Relaxed structures from a DFT study of these cases:
- Si on In's site with added H near the interface of amorphous HfO2 on amorphous In3GaZn2O8
- Si on In's site near the interface of amorphous HfO2 on amorphous In3GaZn2O8

They can include metastable forms and reference structures, such as a clean host or a free molecule. Learned potentials proposed many of the starting structures, and made any amorphous part.

A periodic cell (Ga10HHf40In29O160SiZn20, charge +2), relaxed in r2SCAN:
261
Lattice="11 0 0 0 11 0 0 0 26.6804" pbc="T T T"
O 4.358 5.731 0.331
In 1.742 9.24 0.262
O 5.084 10.993 0.524
O 3.489 8.249 0.744
Ga 0.857 4.067 0.75
O 10.546 5.391 0.931
In 9.65 1.813 0.957
Zn 5.089 1.861 1.064
O 0.424 7.78 1.144
O 7.02 5.289 1.436
Zn 6.934 7.383 1.408
O 7.443 9.628 1.481
O 8.88 7.324 1.593
In 9.638 9.371 1.808
O 0.605 2.598 1.924
O 0.731 10.198 1.923
In 1.911 0.934 1.976
O 1.962 5.02 2.016
In 4.886 9.489 1.963
In 3.683 6.489 2.115
Zn 7.247 0.409 2.227
In 8.906 5.253 2.334
O 3.592 2.141 2.403
Zn 5.936 4.084 2.426
Ga 0.756 6.439 2.408
O 9.262 0.386 2.495
O 6.423 2.24 2.532
O 9.154 3.184 2.769
O 5.42 7.591 2.765
O 3.162 10.398 2.976
Zn 3.042 3.772 3.283
O 2.144 7.307 3.322
O 4.62 4.988 3.463
O 5.839 10.686 3.54
O 10.554 5.878 3.689
In 1.567 9.223 3.708
Zn 4.32 0.869 3.793
O 10.312 9.064 3.921
Zn 7.77 2.387 3.963
In 0.008 3.399 3.956
O 7.946 5.605 4.239
O 0.713 1.28 4.261
In 10.008 0.102 4.531
In 5.865 6.526 4.599
In 9.317 7.342 4.728
O 1.903 3.817 4.847
O 7.351 8.05 4.935
O 8.08 0.663 4.971
In 6.716 9.92 5.295
O 3.589 1.387 5.462
O 9.836 3.65 5.649
O 7.096 3.05 5.689
O 3.944 6.844 5.671
Ga 8.126 4.617 5.843
O 1.899 9.172 5.794
In 1.618 1.338 6.169
In 2.706 5.197 6.179
O 6.336 5.418 6.303
O 4.8 9.722 6.314
Ga 3.473 8.443 6.376
O 10.812 0.038 6.557
O 9.98 7.965 6.61
Ga 4.325 0.439 6.86
Zn 5.522 3.563 6.903
In 7.668 1.413 6.969
Zn 0.401 9.187 7.046
O 7.472 10.348 7.205
O 8.87 5.381 7.416
O 1.085 5.519 7.414
O 5.609 1.57 7.476
In 10.59 4.001 7.646
O 3.832 4.219 7.585
O 2.792 0.346 7.863
O 0.914 2.318 7.905
Zn 6.416 6.093 8.035
Ga 9.217 7.099 7.999
O 9.123 2.33 8.088
O 3.111 8.011 8.258
In 10.413 0.603 8.534
H 3.871 7.505 8.681
O 7.569 7.579 8.746
O 6.406 4.077 8.799
Zn 1.439 6.662 8.863
O 0.734 9.596 9.011
In 7.14 9.747 9.131
Zn 2.211 2.005 9.31
O 10.553 7.091 9.351
Zn 5.489 1.323 9.5
O 5.108 6.476 9.455
In 2.847 9.917 9.453
In 4.455 4.495 9.614
O 9.196 10.077 9.606
O 7.355 1.096 9.729
In 8.075 3.365 9.723
O 5.015 10.37 9.657
O 10.057 4.332 9.773
O 4.038 2.471 9.881
O 10.544 1.309 10.449
Ga 10.496 8.867 10.382
O 2.419 6.4 10.542
O 2.362 0.471 10.766
Ga 9.732 5.971 10.797
In 6.683 6.977 10.801
O 1.696 3.098 11.117
O 7.939 5.317 11.137
O 9.152 7.714 11.247
O 6.737 9.056 11.218
In 8.693 0.623 11.29
O 3.647 8.773 11.268
In 10.641 3.134 11.557
Si 2.56 7.635 11.649
O 1.119 8.391 11.626
Ga 5.151 10.034 11.595
O 8.551 2.747 11.713
Zn 0.766 0.455 11.799
In 3.548 1.961 11.922
O 4.059 4.219 11.912
In 2.047 4.899 12.085
O 10.28 10.033 12.083
O 5.319 0.875 12.199
O 10.858 5.315 12.16
O 5.57 6.751 12.564
In 8.492 8.854 12.822
Zn 7.971 4.216 12.868
O 7.8 10.871 12.972
O 10.817 1.574 13.139
O 2.689 6.783 13.071
Ga 4.993 5.162 13.192
O 2.512 1.053 13.564
In 0.486 9.098 13.59
O 5.018 9.831 13.565
O 6.317 4.031 13.749
O 1.253 4.081 13.904
O 10.235 7.523 13.921
Zn 5.67 8.009 14.003
Hf 6.237 0.438 14.217
Hf 10.812 5.683 14.335
O 9.19 4.492 14.362
O 7.513 8.125 14.399
Zn 3.304 10.436 14.391
Hf 1.17 2.255 14.614
Zn 9.737 0.726 14.73
O 2.208 8.792 14.712
O 4.235 5.324 14.902
O 5.119 1.962 15.08
O 0.194 10.447 15.209
Hf 3.071 7.026 15.325
O 7.98 0.492 15.396
Zn 8.255 6.875 15.591
O 10.462 2.355 15.675
O 1.351 6.032 15.723
O 4.781 7.997 15.717
Hf 5.766 3.942 15.751
O 5.676 10.726 16.102
O 2.401 2.452 16.198
O 9.886 5.943 16.235
O 6.893 5.505 16.337
O 2.921 10.822 16.291
O 7.43 2.852 16.371
Hf 9.221 3.856 16.426
Hf 4.272 1.233 16.839
Hf 1.311 9.656 16.788
O 7.59 7.941 17.147
Hf 5.776 8.953 17.21
Hf 7.763 0.965 17.329
O 4.594 3.429 17.318
O 2.391 7.867 17.26
O 10.716 8.262 17.436
O 0.115 4.143 17.546
Hf 0.564 6.391 17.64
O 9.457 10.715 17.678
Hf 2.001 3.339 17.92
O 9.218 2.13 18.212
O 8.602 4.675 18.186
O 5.899 1.299 18.271
Hf 7.061 6.044 18.334
O 5.253 7.41 18.426
Hf 8.986 8.842 18.396
O 4.451 9.931 18.512
O 7.182 10.085 18.501
O 1.233 10.673 18.51
O 3.32 1.892 18.669
O 2.142 5.226 18.674
O 0.85 2.166 19.112
Hf 10.442 0.596 19.256
O 5.949 4.827 19.31
Hf 5.215 3.02 19.43
Hf 10.03 3.711 19.43
Hf 3.611 8.179 19.432
O 10.656 5.889 19.497
O 8.316 7.197 19.522
O 1.494 7.761 19.78
O 9.97 9.522 20.04
Hf 5.87 10.732 20.04
Hf 2.469 0.703 20.117
O 6.804 2.425 20.479
Hf 1.518 5.811 20.642
O 4.486 1.056 20.725
O 9.781 1.983 20.701
O 8.684 4.518 20.715
O 3.619 6.566 20.652
O 2.696 9.756 20.773
O 5.047 9.047 20.897
O 0.598 0.223 21.022
O 0.466 4.016 21.031
O 4.278 3.697 21.133
Hf 9.282 6.355 21.159
Hf 0.687 9.099 21.22
O 7.295 10.646 21.391
O 2.275 1.952 21.734
O 0.097 6.99 21.881
Hf 7.487 3.462 21.978
Hf 0.281 2.169 22.096
O 8.025 7.622 22.109
Hf 4.401 5.496 22.219
O 6.418 5.19 22.384
O 2.256 5.64 22.532
Hf 3.893 9.145 22.617
Hf 4.142 2.159 22.655
Hf 8.2 9.535 22.679
O 1.956 8.57 22.84
O 10.217 9.401 22.817
O 4.199 0.042 23.123
O 8.869 5.37 23.086
O 6.194 2.352 23.249
O 8.909 2.611 23.27
O 4.798 7.373 23.273
O 4.038 4.055 23.623
O 0.594 0.681 23.733
O 0.444 3.262 23.825
Hf 7.27 6.581 23.809
Hf 1.357 6.86 23.835
O 7.278 8.646 24.279
O 8.618 10.922 24.272
O 3.221 1.842 24.569
Hf 9.731 4.208 24.55
Hf 7.526 1.707 24.686
Hf 10.513 10.246 24.706
O 6.141 0.19 24.933
O 10.941 5.903 24.917
O 3.748 9.2 24.87
O 5.764 5.79 24.998
O 2.812 6.298 25.058
Hf 4.138 0.123 25.268
Hf 1.182 1.895 25.27
O 0.592 8.495 25.254
O 8.057 3.504 25.497
O 8.417 6.257 25.506
Hf 3.877 4.304 25.597
Hf 4.495 7.375 25.594
Hf 7.293 9.883 26.082
O 10.864 0.56 26.219
O 10.612 3.121 26.21
O 9.302 9.142 26.228
O 2.188 3.503 26.293
Zn 6.781 4.694 26.303
O 5.32 3.14 26.35
Hf 10.049 7.111 26.361
O 2.402 0.303 26.521
O 6.047 8.285 26.568
O 7.932 0.958 26.667

A periodic cell (Ga10HHf40In29O160SiZn20, charge +2), relaxed in r2SCAN:
261
Lattice="11 0 0 0 11 0 0 0 26.6804" pbc="T T T"
In 1.724 9.264 0.244
O 4.354 5.759 0.34
O 5.04 0.041 0.528
O 3.471 8.281 0.743
Ga 0.856 4.091 0.751
In 9.643 1.85 0.948
O 10.53 5.412 0.929
Zn 5.027 1.905 1.082
O 0.406 7.812 1.145
O 7.014 5.33 1.426
Zn 6.913 7.418 1.428
O 7.411 9.656 1.471
O 8.862 7.354 1.639
In 9.607 9.413 1.778
O 0.588 2.631 1.934
O 0.694 10.254 1.885
In 1.901 0.981 1.958
O 1.956 5.057 2.006
In 4.86 9.528 1.96
In 3.664 6.529 2.12
Zn 7.202 0.465 2.156
In 8.887 5.254 2.333
Zn 5.902 4.139 2.396
Ga 0.737 6.459 2.403
O 9.222 0.425 2.465
O 3.567 2.19 2.454
O 6.424 2.305 2.482
O 9.153 3.207 2.814
O 5.392 7.633 2.782
O 3.123 10.436 2.962
Zn 3.029 3.833 3.334
O 2.112 7.348 3.32
O 4.618 5.034 3.473
O 5.795 10.754 3.514
In 1.505 9.263 3.642
O 10.524 5.898 3.672
Zn 4.242 0.88 3.848
Zn 7.707 2.429 3.949
O 10.265 9.121 3.893
In 0.012 3.442 4.003
O 0.697 1.332 4.289
O 7.905 5.617 4.259
In 9.958 0.177 4.475
In 5.815 6.545 4.645
In 9.242 7.384 4.611
O 8.02 0.705 4.944
O 1.881 3.987 4.864
O 7.294 8.084 4.925
In 6.673 9.965 5.256
O 3.522 1.397 5.525
O 7.077 3.094 5.701
O 9.858 3.722 5.709
O 3.871 6.902 5.673
O 1.841 9.327 5.73
Ga 8.129 4.638 5.862
In 1.552 1.165 6.227
In 2.633 5.279 6.295
Ga 3.401 8.543 6.282
O 4.769 9.775 6.281
O 6.309 5.476 6.384
O 10.65 0.057 6.513
O 9.96 7.852 6.511
Ga 4.292 0.466 6.926
In 7.66 1.427 6.945
Zn 5.509 3.615 6.907
Zn 0.265 9.193 6.906
O 7.448 10.361 7.185
O 5.598 1.62 7.48
O 8.771 5.291 7.518
O 3.877 4.333 7.635
In 10.602 3.97 7.727
O 1.143 5.497 7.71
O 2.764 0.268 7.921
O 0.881 2.236 7.943
Ga 9.186 7.04 7.917
O 9.083 2.314 8.119
Zn 6.547 6.004 8.184
O 3.073 8.051 8.165
H 3.903 7.628 8.456
In 10.362 0.574 8.571
O 7.593 7.571 8.757
O 0.571 9.703 8.793
O 6.334 4.165 8.972
In 7.087 9.728 9.088
Zn 1.436 6.705 9.175
O 10.401 6.99 9.291
Zn 2.152 1.861 9.378
Zn 5.468 1.267 9.488
In 2.66 9.754 9.517
O 4.97 10.342 9.617
In 4.339 4.376 9.674
O 9.128 10.028 9.714
O 7.332 1.118 9.76
In 8.05 3.313 9.789
O 10.066 4.207 9.828
O 5.286 6.743 9.813
O 3.998 2.359 9.901
Ga 10.527 8.802 10.251
O 10.525 1.176 10.536
O 3.04 5.98 10.578
O 1.293 8.045 10.658
O 2.381 0.323 10.834
Ga 9.837 5.871 10.793
Si 4.225 7.065 11.017
In 7.198 7.147 10.98
O 1.716 3.006 11.12
O 8.017 5.279 11.184
O 3.796 8.607 11.235
O 6.766 9.131 11.168
In 8.63 0.54 11.312
O 9.26 7.657 11.359
Ga 5.182 10.031 11.539
In 10.671 3.013 11.643
O 8.538 2.683 11.777
Zn 0.807 0.324 11.945
In 3.571 1.842 11.964
O 4.106 3.985 12.051
O 10.819 9.657 12.099
O 5.438 0.829 12.21
In 2.092 4.749 12.204
O 10.942 5.239 12.156
O 5.121 6.688 12.384
In 1.28 8.21 12.775
Zn 8.117 4.211 12.927
O 8.109 10.671 13.103
O 10.769 1.461 13.161
In 9.123 8.771 13.153
Ga 4.987 5.018 13.257
O 2.203 6.413 13.47
O 5.098 9.76 13.511
O 2.562 0.936 13.566
O 6.445 4.125 13.79
O 1.18 3.805 13.94
O 7.626 7.529 13.882
O 10.633 7.505 13.949
Zn 5.819 8.019 13.987
Hf 6.29 0.376 14.222
O 9.281 4.581 14.401
Hf 0.074 5.589 14.416
Zn 3.34 10.319 14.38
O 2.248 8.718 14.607
Zn 9.682 0.669 14.695
Hf 1.118 1.933 14.748
O 4.303 5.274 14.947
O 5.212 1.928 15.062
O 7.963 0.435 15.443
Hf 3.078 6.948 15.392
O 0.397 10.877 15.357
Zn 8.279 6.701 15.507
O 4.868 7.916 15.644
O 10.374 2.358 15.702
Hf 5.831 3.893 15.782
O 1.513 5.774 15.963
O 5.64 10.646 16.024
O 2.438 2.384 16.217
O 10.011 5.967 16.251
O 2.999 10.746 16.285
O 7.489 2.832 16.388
Hf 9.271 3.886 16.432
O 6.942 5.465 16.358
Hf 1.289 9.722 16.708
Hf 4.279 1.206 16.814
O 7.639 7.962 16.975
Hf 5.785 8.914 17.178
O 4.639 3.409 17.316
O 2.439 7.847 17.258
Hf 7.8 0.977 17.367
O 10.758 8.291 17.389
O 0.104 4.096 17.611
Hf 0.614 6.425 17.705
O 9.471 10.708 17.674
Hf 1.993 3.332 17.911
O 5.911 1.263 18.245
O 8.617 4.664 18.21
O 9.222 2.096 18.295
Hf 7.069 6.018 18.335
Hf 9.002 8.826 18.328
O 5.28 7.377 18.399
O 4.468 9.894 18.495
O 7.185 10.039 18.461
O 1.252 10.669 18.483
O 3.342 1.881 18.652
O 2.168 5.173 18.751
O 0.883 2.139 19.137
Hf 10.463 0.57 19.262
O 5.969 4.803 19.315
Hf 5.218 2.991 19.423
Hf 3.595 8.151 19.385
Hf 10.034 3.692 19.46
O 10.66 5.875 19.521
O 8.319 7.205 19.473
O 1.478 7.715 19.73
O 9.99 9.487 19.998
Hf 5.874 10.692 20.013
Hf 2.483 0.68 20.084
O 6.819 2.414 20.461
O 4.506 1.037 20.701
O 9.807 1.955 20.736
O 8.689 4.523 20.741
Hf 1.519 5.781 20.665
O 3.619 6.581 20.666
O 2.702 9.712 20.727
O 5.061 9.032 20.887
O 0.624 0.187 21.017
O 4.3 3.689 21.136
O 0.474 4 21.053
Hf 9.277 6.369 21.148
Hf 0.688 9.076 21.191
O 7.322 10.645 21.345
O 2.296 1.931 21.708
O 0.094 6.991 21.886
Hf 7.468 3.457 21.967
Hf 0.315 2.15 22.091
O 8.005 7.633 22.083
Hf 4.404 5.493 22.221
O 6.419 5.195 22.386
Hf 4.144 2.149 22.647
O 2.26 5.639 22.552
Hf 3.894 9.136 22.59
Hf 8.197 9.544 22.656
O 1.954 8.569 22.822
O 10.21 9.412 22.795
O 4.203 0.031 23.108
O 8.876 5.412 23.097
O 6.184 2.349 23.246
O 8.877 2.634 23.279
O 4.798 7.377 23.275
O 4.037 4.052 23.626
O 0.606 0.678 23.727
O 0.431 3.257 23.821
Hf 7.263 6.597 23.802
Hf 1.35 6.873 23.835
O 7.275 8.658 24.264
O 8.606 10.936 24.258
O 3.209 1.834 24.55
Hf 9.723 4.216 24.538
Hf 7.515 1.722 24.69
Hf 10.503 10.26 24.685
O 6.13 0.197 24.937
O 10.933 5.916 24.921
O 3.725 9.206 24.866
O 5.754 5.802 24.995
O 2.803 6.31 25.067
O 0.579 8.51 25.243
Hf 4.124 0.127 25.258
Hf 1.176 1.906 25.268
O 8.06 3.515 25.514
O 8.399 6.286 25.517
Hf 3.871 4.331 25.598
Hf 4.486 7.392 25.594
Hf 7.287 9.887 26.063
O 10.837 0.583 26.197
O 10.615 3.148 26.211
O 9.291 9.154 26.224
O 2.191 3.506 26.297
Zn 6.781 4.719 26.297
O 5.306 3.167 26.356
Hf 10.038 7.118 26.361
O 2.382 0.329 26.513
O 6.037 8.303 26.559
O 7.924 0.969 26.664

A periodic cell (Ga10HHf40In29O160SiZn20, charge +2), relaxed in r2SCAN:
261
Lattice="11 0 0 0 11 0 0 0 26.6804" pbc="T T T"
O 4.356 5.749 0.343
In 1.728 9.25 0.261
O 5.061 0.03 0.532
Ga 0.854 4.09 0.749
O 3.482 8.271 0.749
O 10.53 5.404 0.936
In 9.642 1.839 0.963
Zn 5.068 1.9 1.075
O 0.415 7.797 1.15
O 7.011 5.308 1.445
Zn 6.918 7.392 1.406
O 7.419 9.649 1.48
O 8.863 7.344 1.598
In 9.608 9.399 1.804
In 1.909 0.956 1.946
O 0.604 2.619 1.933
O 0.699 10.23 1.909
O 1.958 5.062 1.997
In 4.875 9.519 1.963
In 3.668 6.524 2.12
Zn 7.21 0.445 2.189
In 8.895 5.269 2.35
O 3.578 2.173 2.415
Ga 0.74 6.46 2.421
O 9.219 0.419 2.509
O 6.414 2.28 2.533
Zn 5.929 4.124 2.462
O 9.144 3.202 2.776
O 5.412 7.624 2.777
O 3.138 10.43 2.954
Zn 3.029 3.811 3.272
O 2.122 7.34 3.339
O 4.612 5.031 3.501
O 5.812 10.727 3.54
O 10.522 5.916 3.689
In 1.527 9.263 3.682
Zn 4.268 0.882 3.818
O 10.254 9.095 3.911
Zn 7.761 2.378 3.969
In 0.013 3.392 3.969
O 0.679 1.284 4.289
O 7.909 5.649 4.26
In 9.945 0.129 4.536
In 5.815 6.584 4.634
In 9.272 7.379 4.717
O 1.889 3.947 4.806
O 8.03 0.692 5.043
O 7.305 8.082 5.052
In 6.658 9.974 5.316
O 3.539 1.45 5.482
O 9.812 3.652 5.627
O 7.039 3.084 5.672
O 3.884 6.955 5.706
Ga 8.123 4.615 5.83
O 1.849 9.395 5.751
In 1.564 1.144 6.198
In 2.639 5.302 6.171
O 6.296 5.415 6.331
O 4.731 9.792 6.312
Ga 3.359 8.548 6.446
O 10.682 0.013 6.563
O 10.061 7.861 6.589
Zn 5.362 3.619 6.686
Ga 4.306 0.507 6.877
In 7.593 1.48 7.053
Zn 0.367 9.198 7.054
O 7.275 10.426 7.282
O 5.517 1.748 7.465
O 8.832 5.279 7.453
O 1.071 5.466 7.484
O 3.89 4.447 7.619
In 10.579 3.946 7.653
O 2.784 0.349 7.895
O 0.874 2.254 7.889
Zn 6.324 6.329 7.933
Ga 9.37 6.958 7.995
O 9.087 2.402 8.093
O 2.799 8.177 8.21
In 10.301 0.642 8.54
Zn 1.541 6.757 8.817
O 7.78 7.467 8.77
H 4.394 7.719 8.963
O 0.529 9.777 9.018
O 5.355 7.577 9.064
In 6.944 9.438 9.051
Zn 2.121 1.965 9.329
O 10.669 7.114 9.354
Zn 5.393 1.329 9.484
O 6.243 4.956 9.503
In 2.764 9.895 9.469
O 7.205 1.71 9.709
In 4.208 4.539 9.7
O 8.917 10.206 9.657
O 5.028 10.427 9.683
O 3.942 2.493 9.849
In 7.985 3.684 9.829
O 10.043 4.398 9.794
Ga 10.386 8.973 10.322
O 10.434 1.326 10.466
O 2.734 6.262 10.475
O 2.306 0.448 10.774
In 6.739 6.854 10.765
Ga 9.879 6.054 10.856
In 8.449 0.789 11.14
O 1.661 3.092 11.114
O 9.22 7.775 11.213
O 6.739 8.967 11.237
O 3.709 8.757 11.262
O 8.134 5.416 11.355
O 1.228 8.214 11.518
In 10.609 3.138 11.566
Si 2.7 7.541 11.61
Ga 5.186 10 11.593
Zn 0.676 0.459 11.77
O 8.548 2.829 11.781
In 3.534 1.908 11.912
O 4.047 4.129 11.963
O 10.38 9.971 12.054
O 5.33 0.853 12.181
In 2.06 4.844 12.158
O 10.956 5.323 12.201
O 5.5 6.686 12.45
In 8.502 8.926 12.752
O 7.815 10.926 12.888
Zn 8.028 4.26 12.978
O 2.77 6.716 13.054
O 10.853 1.585 13.155
Ga 5 5.116 13.197
In 0.587 9 13.49
O 2.565 1.035 13.585
O 5.08 9.811 13.57
O 6.34 4.018 13.761
O 10.314 7.481 13.941
Zn 5.712 7.954 13.916
O 1.293 4.045 13.973
Hf 6.265 0.44 14.204
O 7.565 8.005 14.263
O 9.268 4.456 14.427
Hf 10.877 5.662 14.394
Zn 3.348 10.407 14.376
Hf 1.202 2.203 14.636
Zn 9.787 0.681 14.689
O 2.275 8.747 14.679
O 4.276 5.303 14.918
O 5.146 1.947 15.08
O 0.255 10.39 15.139
O 8.023 0.439 15.351
Hf 3.134 7.013 15.35
Zn 8.31 6.865 15.562
O 10.5 2.287 15.715
O 4.863 7.977 15.67
Hf 5.806 3.922 15.761
O 1.414 6.019 15.765
O 5.736 10.73 16.109
O 2.441 2.423 16.221
O 6.941 5.484 16.329
O 9.927 5.935 16.279
O 2.965 10.795 16.275
O 7.471 2.812 16.352
Hf 9.268 3.812 16.45
Hf 4.3 1.217 16.842
Hf 1.336 9.647 16.754
O 7.626 7.936 17.103
Hf 5.806 8.938 17.193
Hf 7.788 0.926 17.295
O 4.635 3.413 17.324
O 2.462 7.88 17.266
O 10.762 8.255 17.43
O 0.14 4.118 17.566
O 9.486 10.695 17.649
Hf 0.592 6.383 17.663
Hf 2.025 3.323 17.93
O 9.234 2.099 18.219
O 8.616 4.64 18.199
O 5.936 1.286 18.276
Hf 7.088 6.027 18.318
O 5.28 7.398 18.409
Hf 9.016 8.826 18.372
O 4.479 9.922 18.498
O 7.212 10.061 18.488
O 1.252 10.668 18.48
O 3.352 1.881 18.674
O 2.167 5.212 18.687
O 0.88 2.145 19.124
Hf 10.464 0.578 19.241
O 5.974 4.822 19.307
Hf 5.243 3.011 19.431
Hf 10.043 3.69 19.445
Hf 3.623 8.168 19.406
O 10.669 5.872 19.504
O 8.337 7.187 19.504
O 1.499 7.741 19.76
O 9.99 9.512 20.02
Hf 5.891 10.722 20.025
Hf 2.489 0.69 20.107
O 6.824 2.43 20.492
Hf 1.53 5.801 20.646
O 4.509 1.045 20.724
O 9.806 1.964 20.704
O 8.706 4.51 20.732
O 3.629 6.569 20.651
O 2.709 9.735 20.752
O 5.064 9.044 20.89
O 0.621 0.204 21.012
O 0.489 4.003 21.034
O 4.295 3.695 21.133
Hf 9.288 6.355 21.157
Hf 0.699 9.089 21.208
O 7.319 10.647 21.375
O 2.293 1.939 21.725
O 0.103 6.989 21.88
Hf 7.489 3.472 21.99
Hf 0.305 2.157 22.089
O 8.029 7.625 22.103
Hf 4.405 5.496 22.218
O 6.42 5.2 22.388
O 2.263 5.646 22.538
Hf 3.904 9.144 22.603
Hf 4.152 2.156 22.653
Hf 8.207 9.539 22.672
O 1.963 8.571 22.832
O 10.222 9.408 22.81
O 4.207 0.039 23.121
O 8.868 5.38 23.093
O 6.194 2.358 23.258
O 8.901 2.617 23.282
O 4.804 7.376 23.275
O 4.039 4.057 23.625
O 0.602 0.682 23.73
O 0.441 3.261 23.82
Hf 7.268 6.59 23.809
Hf 1.356 6.868 23.835
O 7.279 8.653 24.275
O 8.615 10.928 24.272
O 3.218 1.84 24.563
Hf 9.731 4.213 24.551
Hf 7.524 1.717 24.694
Hf 10.512 10.258 24.701
O 6.14 0.195 24.94
O 10.94 5.912 24.921
O 3.743 9.205 24.869
O 5.761 5.798 25.005
O 2.81 6.306 25.063
Hf 4.134 0.127 25.266
Hf 1.18 1.907 25.267
O 0.587 8.505 25.251
O 8.061 3.513 25.51
O 8.41 6.273 25.511
Hf 3.876 4.321 25.599
Hf 4.491 7.386 25.595
Hf 7.294 9.887 26.073
O 10.85 0.582 26.212
O 10.617 3.138 26.214
O 9.3 9.156 26.233
O 5.318 3.155 26.344
O 2.192 3.507 26.3
Zn 6.779 4.702 26.313
Hf 10.042 7.118 26.368
O 2.389 0.31 26.514
O 6.042 8.299 26.564
O 7.927 0.967 26.676
